Relaxed crystal structures

LiZn3GaS5 (P1), relaxed in r2SCAN+rVV10:
{"group": "P1", "cell": {"a": 6.228, "b": 6.579, "c": 10.057, "alpha": 70.91, "beta": 90.05, "gamma": 90}, "sites": [["Li", "1a", 0, 0, 0], ["Li", "1a", 0.4985, 0.1307, 0.4003], ["Zn", "1a", -0.0038, 0.7925, 0.4015], ["Zn", "1a", -0.0022, 0.4023, 0.1991], ["Zn", "1a", 0.4883, 0.3342, 1.0002], ["Zn", "1a", 0.4985, 0.9259, 0.8058], ["Zn", "1a", 0.5034, 0.5245, 0.5998], ["Zn", "1a", -0.0049, 0.593, 0.8049], ["Ga", "1a", -0.0043, 0.1893, 0.5999], ["Ga", "1a", 0.4972, 0.7271, 0.2005], ["S", "1a", 0.1135, 0.1283, 0.4029], ["S", "1a", 0.1231, 0.5186, 0.6025], ["S", "1a", 0.1205, 0.3373, 0.0021], ["S", "1a", 0.1238, 0.9312, 0.7928], ["S", "1a", 0.1312, 0.729, 0.2053], ["S", "1a", 0.615, 0.9949, 0.0068], ["S", "1a", 0.6214, 0.5958, 0.7985], ["S", "1a", 0.6224, 0.7882, 0.3977], ["S", "1a", 0.6232, 0.4061, 0.1966], ["S", "1a", 0.6303, 0.1901, 0.6072]]}
